Relaxed structures from a DFT study of Ni(CH3N(CH3)CH2CHN(CH3)CH3) adsorbed on Ni-terminated δ-Ni2Si(100) (axes b < a < c)

They can include metastable forms and reference structures, such as a clean host or a free molecule. Learned potentials proposed many of the starting structures, and made any amorphous part.

A slab (C6H15N2Ni49Si24), relaxed in rev-vdW-DF2 with the first 32 atoms held:
96
Lattice="10.2355 0 0 -0.551 10.2207 0 0 0 25" pbc="T T F"
Ni 0.311 1.679 6
Ni 7.85 4.234 6
Ni 5.154 6.789 6
Ni 2.457 9.344 6
Ni 4.737 0.949 6.646
Ni 2.041 3.504 6.646
Ni 9.58 6.059 6.646
Ni 6.883 8.614 6.646
Si 9.008 0.055 6.872
Si 6.311 2.61 6.872
Si 3.615 5.165 6.872
Si 0.918 7.72 6.872
Si 2.542 1.332 7.232
Si -0.155 3.887 7.232
Si 7.384 6.443 7.232
Si 4.687 8.998 7.232
Ni 8.507 2.226 7.459
Ni 5.81 4.782 7.459
Ni 3.114 7.337 7.459
Ni 0.417 9.892 7.459
Ni 6.777 0.401 8.104
Ni 4.081 2.956 8.104
Ni 1.384 5.511 8.104
Ni 8.923 8.067 8.104
Ni 0.762 2.154 8.508
Ni 8.3 4.709 8.508
Ni 5.604 7.264 8.508
Ni 2.907 9.819 8.508
Ni 9.268 0.329 9.154
Ni 6.571 2.884 9.154
Ni 3.874 5.439 9.154
Ni 1.178 7.994 9.154
Si 4.995 1.226 9.366
Si 2.308 3.781 9.367
Si 9.842 6.33 9.352
Si 7.139 8.89 9.354
Si 8.739 2.47 9.792
Si 6.039 5.009 9.789
Si 3.33 7.579 9.782
Si 0.639 10.131 9.789
Ni 2.774 1.581 9.94
Ni 0.091 4.135 9.934
Ni 7.622 6.688 9.928
Ni 4.917 9.252 9.937
Ni 7.196 0.853 10.525
Ni 4.512 3.385 10.541
Ni 1.794 5.97 10.54
Ni 9.327 8.497 10.596
Ni 5.172 6.817 10.949
Ni 0.365 1.742 11.043
Ni 7.894 4.277 11.044
Ni 2.509 9.387 11.033
Ni 4.715 0.938 11.607
Ni 2.054 3.511 11.603
Ni 9.55 6.033 11.589
Ni 6.856 8.58 11.579
Ni 8.492 2.197 12.229
Ni 5.782 4.744 12.216
Ni 3.097 7.312 12.24
Si 0.858 7.653 12.23
Ni 0.413 9.885 12.201
Si 8.4 10.199 12.232
Si 2.533 1.336 12.279
Si 6.253 2.547 12.312
Si -0.158 3.872 12.268
Si 7.376 6.425 12.266
Si 4.663 9 12.275
Si 3.581 5.126 12.428
Ni 6.765 0.375 12.887
Ni 4.053 2.929 12.935
Ni 1.357 5.481 12.905
Ni 8.916 8.046 12.993
Ni 5.431 7.055 13.372
H 8.742 5.778 15.025
N 8.721 7.909 15.038
C 6.358 7.012 15.077
H 6.996 9.08 15.088
H 0.082 6.549 15.257
N 4.96 7.225 15.285
H 0.332 8.909 15.29
H 4.936 9.35 15.264
H 9.137 9.97 15.317
H 4.588 5.152 15.43
H 6.654 6.004 15.385
C 9.252 6.613 15.521
C 7.317 8.105 15.489
H 3.155 6.193 15.604
H 3.38 8.562 15.575
C 9.532 8.998 15.642
C 4.456 8.514 15.786
C 4.218 6.091 15.862
H 9.134 6.533 16.621
H 7.33 8.175 16.603
H 9.502 8.932 16.747
H 4.626 8.593 16.876
H 4.344 6.082 16.96

A slab (C6H15N2Ni49Si24), relaxed in rev-vdW-DF2 with the first 32 atoms held:
96
Lattice="10.2355 0 0 -0.551 10.2207 0 0 0 25" pbc="T T F"
Ni 0.311 1.679 6
Ni 7.85 4.234 6
Ni 5.154 6.789 6
Ni 2.457 9.344 6
Ni 4.737 0.949 6.646
Ni 2.041 3.504 6.646
Ni 9.58 6.059 6.646
Ni 6.883 8.614 6.646
Si 9.008 0.055 6.872
Si 6.311 2.61 6.872
Si 3.615 5.165 6.872
Si 0.918 7.72 6.872
Si 2.542 1.332 7.232
Si -0.155 3.887 7.232
Si 7.384 6.443 7.232
Si 4.687 8.998 7.232
Ni 8.507 2.226 7.459
Ni 5.81 4.782 7.459
Ni 3.114 7.337 7.459
Ni 0.417 9.892 7.459
Ni 6.777 0.401 8.104
Ni 4.081 2.956 8.104
Ni 1.384 5.511 8.104
Ni 8.923 8.067 8.104
Ni 0.762 2.154 8.508
Ni 8.3 4.709 8.508
Ni 5.604 7.264 8.508
Ni 2.907 9.819 8.508
Ni 9.268 0.329 9.154
Ni 6.571 2.884 9.154
Ni 3.874 5.439 9.154
Ni 1.178 7.994 9.154
Si 4.991 1.228 9.341
Si 2.302 3.784 9.365
Si 9.843 6.33 9.358
Si 7.145 8.882 9.356
Si 8.734 2.463 9.787
Si 6.042 5.016 9.781
Si 3.333 7.578 9.787
Si 0.649 10.137 9.785
Ni 2.776 1.589 9.941
Ni 0.081 4.133 9.944
Ni 7.628 6.683 9.945
Ni 4.919 9.253 9.922
Ni 4.509 3.407 10.541
Ni 1.801 5.964 10.543
Ni 9.35 8.51 10.525
Ni 7.185 0.829 10.596
Ni 0.359 1.722 11.042
Ni 7.887 4.286 11.038
Ni 5.183 6.813 10.956
Ni 2.502 9.392 11.04
Ni 4.725 0.946 11.58
Ni 2.03 3.496 11.598
Ni 9.585 6.043 11.6
Ni 6.845 8.583 11.585
Si 8.949 0 12.163
Ni 8.498 2.223 12.209
Si 6.253 2.563 12.219
Ni 5.776 4.781 12.245
Ni 3.107 7.306 12.222
Si 4.644 9.039 12.245
Ni 0.401 9.868 12.222
Si 2.533 1.321 12.28
Si -0.157 3.879 12.284
Si 7.421 6.393 12.286
Si 0.876 7.654 12.316
Si 3.555 5.106 12.37
Ni 4.052 2.927 12.904
Ni 1.359 5.478 12.928
Ni 8.906 8.057 12.884
Ni 6.776 0.4 13.014
Ni 5.562 7.258 13.369
N 6.75 0.279 15.086
C 5.952 8.001 15.113
H 5.086 1.585 15.232
H 3.233 7.725 15.179
H 4.378 9.487 15.211
H 8.127 9.592 15.163
H 8.663 1.134 15.324
H 6.683 2.378 15.299
N 5.156 6.832 15.275
H 6.857 5.598 15.448
H 6.993 7.819 15.4
H 5.292 4.746 15.473
H 3.254 5.986 15.495
C 8.135 0.215 15.611
C 6.11 1.502 15.628
C 5.407 9.335 15.565
C 3.76 6.934 15.725
C 5.827 5.641 15.821
H 8.124 0.117 16.715
H 6.083 1.468 16.735
H 5.393 9.37 16.681
H 3.724 7.121 16.814
H 5.823 5.68 16.926

A slab (C6H15N2Ni49Si24), relaxed in rev-vdW-DF2 with the first 32 atoms held:
96
Lattice="10.2355 0 0 -0.551 10.2207 0 0 0 25" pbc="T T F"
Ni 0.311 1.679 6
Ni 7.85 4.234 6
Ni 5.154 6.789 6
Ni 2.457 9.344 6
Ni 4.737 0.949 6.646
Ni 2.041 3.504 6.646
Ni 9.58 6.059 6.646
Ni 6.883 8.614 6.646
Si 9.008 0.055 6.872
Si 6.311 2.61 6.872
Si 3.615 5.165 6.872
Si 0.918 7.72 6.872
Si 2.542 1.332 7.232
Si -0.155 3.887 7.232
Si 7.384 6.443 7.232
Si 4.687 8.998 7.232
Ni 8.507 2.226 7.459
Ni 5.81 4.782 7.459
Ni 3.114 7.337 7.459
Ni 0.417 9.892 7.459
Ni 6.777 0.401 8.104
Ni 4.081 2.956 8.104
Ni 1.384 5.511 8.104
Ni 8.923 8.067 8.104
Ni 0.762 2.154 8.508
Ni 8.3 4.709 8.508
Ni 5.604 7.264 8.508
Ni 2.907 9.819 8.508
Ni 9.268 0.329 9.154
Ni 6.571 2.884 9.154
Ni 3.874 5.439 9.154
Ni 1.178 7.994 9.154
Si 9.844 6.331 9.331
Si 4.996 1.223 9.401
Si 2.304 3.772 9.372
Si 7.134 8.892 9.373
Si 8.732 2.478 9.786
Si 6.045 5.021 9.795
Si 3.363 7.569 9.766
Si 0.631 10.143 9.773
Ni 0.084 4.14 9.937
Ni 7.63 6.695 9.927
Ni 2.774 1.582 9.967
Ni 4.927 9.246 9.976
Ni 7.193 0.859 10.535
Ni 4.512 3.401 10.539
Ni 1.825 5.942 10.52
Ni 9.313 8.519 10.588
Ni 2.484 9.363 10.934
Ni 0.353 1.757 11.021
Ni 7.909 4.295 11.05
Ni 5.226 6.836 11.028
Ni 4.692 0.904 11.645
Ni 2.022 3.499 11.619
Ni 9.583 6.069 11.566
Ni 6.872 8.58 11.627
Ni 8.49 2.218 12.226
Ni 5.812 4.769 12.23
Ni 3.125 7.286 12.178
Si 0.912 7.703 12.162
Ni 0.387 9.916 12.185
Si 8.391 10.214 12.208
Si 2.519 1.352 12.323
Si 6.25 2.547 12.301
Si -0.168 3.901 12.283
Si 3.568 5.095 12.318
Si 7.418 6.45 12.266
Si 4.674 8.976 12.349
Ni 6.768 0.38 12.895
Ni 4.07 2.946 12.92
Ni 1.355 5.519 12.888
Ni 8.993 8.069 13.019
Ni 2.495 9.487 13.36
H 1.05 7.251 14.956
C 1.417 9.388 14.984
N 9.408 8.158 15.056
H 9.62 0.032 15.214
H 1.501 0.123 15.241
H 9.329 6.044 15.184
H 3.145 7.292 15.247
N 2.818 9.388 15.293
H 7.768 6.872 15.422
C 0.622 8.167 15.403
H 3.418 1.269 15.472
H 7.643 9.234 15.465
C 8.842 6.915 15.642
H 4.985 0.455 15.69
H 4.552 8.282 15.673
C 8.72 9.318 15.667
C 3.468 8.173 15.813
C 3.91 0.39 15.909
H 0.696 8.067 16.512
H 8.998 6.899 16.739
H 8.893 9.338 16.762
H 3.247 8.048 16.89
H 3.748 0.367 17.003

A slab (C6H15N2Ni49Si24), relaxed in rev-vdW-DF2 with the first 32 atoms held:
96
Lattice="10.2355 0 0 -0.551 10.2207 0 0 0 25" pbc="T T F"
Ni 0.311 1.679 6
Ni 7.85 4.234 6
Ni 5.154 6.789 6
Ni 2.457 9.344 6
Ni 4.737 0.949 6.646
Ni 2.041 3.504 6.646
Ni 9.58 6.059 6.646
Ni 6.883 8.614 6.646
Si 9.008 0.055 6.872
Si 6.311 2.61 6.872
Si 3.615 5.165 6.872
Si 0.918 7.72 6.872
Si 2.542 1.332 7.232
Si -0.155 3.887 7.232
Si 7.384 6.443 7.232
Si 4.687 8.998 7.232
Ni 8.507 2.226 7.459
Ni 5.81 4.782 7.459
Ni 3.114 7.337 7.459
Ni 0.417 9.892 7.459
Ni 6.777 0.401 8.104
Ni 4.081 2.956 8.104
Ni 1.384 5.511 8.104
Ni 8.923 8.067 8.104
Ni 0.762 2.154 8.508
Ni 8.3 4.709 8.508
Ni 5.604 7.264 8.508
Ni 2.907 9.819 8.508
Ni 9.268 0.329 9.154
Ni 6.571 2.884 9.154
Ni 3.874 5.439 9.154
Ni 1.178 7.994 9.154
Si 2.299 3.78 9.332
Si 4.999 1.215 9.365
Si 9.834 6.336 9.363
Si 7.144 8.887 9.414
Si 8.746 2.464 9.785
Si 6.051 5.013 9.763
Si 3.333 7.599 9.767
Si 0.644 10.137 9.794
Ni 2.779 1.587 9.936
Ni 0.088 4.141 9.936
Ni 7.623 6.686 9.97
Ni 4.922 9.252 9.975
Ni 7.214 0.836 10.535
Ni 1.797 5.982 10.525
Ni 9.337 8.524 10.542
Ni 4.506 3.374 10.58
Ni 5.167 6.82 10.937
Ni 0.364 1.734 11.047
Ni 7.931 4.279 11.02
Ni 2.504 9.416 11.034
Ni 4.707 0.953 11.62
Ni 2.045 3.496 11.565
Ni 9.59 6.048 11.609
Ni 6.832 8.552 11.666
Ni 8.498 2.207 12.227
Si 6.257 2.552 12.207
Ni 5.83 4.768 12.153
Si 3.586 5.145 12.151
Ni 3.081 7.338 12.201
Ni 0.411 9.892 12.227
Si 2.551 1.37 12.29
Si -0.144 3.873 12.282
Si 7.436 6.4 12.322
Si 0.867 7.67 12.328
Si 4.649 9.012 12.34
Si 8.401 10.209 12.29
Ni 6.76 0.398 12.896
Ni 1.39 5.478 12.882
Ni 8.927 8.055 12.921
Ni 4.088 3.038 13.017
Ni 5.386 6.929 13.355
C 4.749 5.946 14.919
N 4.271 3.445 15.043
H 6.181 4.311 14.999
H 3.673 6.125 15.015
H 2.409 4.484 15.094
H 5.85 2.044 15.257
N 5.492 7.093 15.326
H 4.208 1.365 15.409
C 5.189 4.573 15.393
H 7.381 6.143 15.42
H 3.765 8.298 15.42
H 2.325 2.756 15.461
C 2.922 3.663 15.616
C 4.844 2.223 15.663
H 7.37 7.87 15.832
H 5.297 9.133 15.795
C 6.817 6.926 15.938
C 4.731 8.201 15.93
H 5.255 4.598 16.508
H 2.992 3.885 16.701
H 4.899 2.337 16.765
H 6.716 6.677 17.011
H 4.575 8.009 17.008

A slab (C6H15N2Ni49Si24), relaxed in rev-vdW-DF2 with the first 32 atoms held:
96
Lattice="10.2355 0 0 -0.551 10.2207 0 0 0 25" pbc="T T F"
Ni 0.311 1.679 6
Ni 7.85 4.234 6
Ni 5.154 6.789 6
Ni 2.457 9.344 6
Ni 4.737 0.949 6.646
Ni 2.041 3.504 6.646
Ni 9.58 6.059 6.646
Ni 6.883 8.614 6.646
Si 9.008 0.055 6.872
Si 6.311 2.61 6.872
Si 3.615 5.165 6.872
Si 0.918 7.72 6.872
Si 2.542 1.332 7.232
Si -0.155 3.887 7.232
Si 7.384 6.443 7.232
Si 4.687 8.998 7.232
Ni 8.507 2.226 7.459
Ni 5.81 4.782 7.459
Ni 3.114 7.337 7.459
Ni 0.417 9.892 7.459
Ni 6.777 0.401 8.104
Ni 4.081 2.956 8.104
Ni 1.384 5.511 8.104
Ni 8.923 8.067 8.104
Ni 0.762 2.154 8.508
Ni 8.3 4.709 8.508
Ni 5.604 7.264 8.508
Ni 2.907 9.819 8.508
Ni 9.268 0.329 9.154
Ni 6.571 2.884 9.154
Ni 3.874 5.439 9.154
Ni 1.178 7.994 9.154
Si 9.848 6.319 9.314
Si 7.137 8.892 9.258
Si 4.995 1.244 9.39
Si 2.305 3.775 9.367
Si 8.717 2.453 9.795
Si 6.03 4.999 9.795
Si 3.341 7.577 9.792
Si 0.642 10.137 9.791
Ni 0.086 4.117 9.943
Ni 7.622 6.693 9.86
Ni 4.918 9.259 9.887
Ni 2.772 1.579 9.953
Ni 1.807 5.946 10.532
Ni 7.169 0.846 10.62
Ni 4.48 3.412 10.557
Ni 9.343 8.495 10.555
Ni 7.904 4.282 10.968
Ni 2.495 9.39 11.043
Ni 0.318 1.735 11.064
Ni 5.177 6.769 11.073
Ni 6.865 8.599 11.448
Ni 9.575 6.064 11.524
Ni 4.744 0.914 11.634
Ni 2.021 3.489 11.608
Si 8.957 0.023 12.131
Si 7.315 6.461 12.126
Ni 3.07 7.305 12.23
Si 0.827 7.666 12.25
Si 4.675 8.942 12.17
Ni 0.393 9.872 12.224
Si 2.526 1.317 12.28
Ni 8.435 2.253 12.277
Si -0.166 3.875 12.301
Ni 5.836 4.659 12.283
Si 3.591 5.093 12.299
Si 6.224 2.429 12.565
Ni 4.03 2.912 12.941
Ni 1.358 5.498 12.896
Ni 8.797 8.039 12.942
Ni 6.82 0.189 13.037
Ni 8.218 4.846 13.356
H 5.943 7.639 14.493
C 8.119 7.597 14.752
N 6.505 9.62 14.948
N 8.251 6.079 15.038
H 0.124 6.269 14.973
H 9.085 0.002 15.129
C 6.722 8.134 15.097
H 4.41 9.339 15.157
H 8.847 8.075 15.434
H 5.535 0.773 15.491
C 8.129 0.144 15.648
H 7.884 1.214 15.631
H 6.233 5.627 15.557
C 9.586 5.857 15.641
C 5.213 9.928 15.619
H 9.764 4.78 15.768
C 7.241 5.526 15.975
H 7.448 4.454 16.105
H 6.495 7.927 16.164
H 9.652 6.36 16.626
H 5.271 9.686 16.698
H 7.663 10.02 16.698
H 7.293 6.018 16.966
